Relaxed crystal structures

MnGeO3 (R-3), relaxed in PBE+U:
{"group": "R-3", "cell": {"a": 5.095, "c": 14.608}, "sites": [["Mn", "6c", 0, 0, 0.365], ["Ge", "6c", 0, 0, 0.1574], ["O", "18f", 0.3201, 0.0364, 0.2406]]}

MnSnO4 (P2/c), relaxed in r2SCAN:
{"group": "P2/c", "cell": {"a": 4.527, "b": 5.533, "c": 5, "beta": 92.48}, "sites": [["Sn", "2f", 0.5, 0.6708, 0.25], ["Mn", "2e", 0, 0.1449, 0.25], ["O", "4g", 0.2203, 0.0999, 0.9378], ["O", "4g", 0.2564, 0.3782, 0.4042]]}
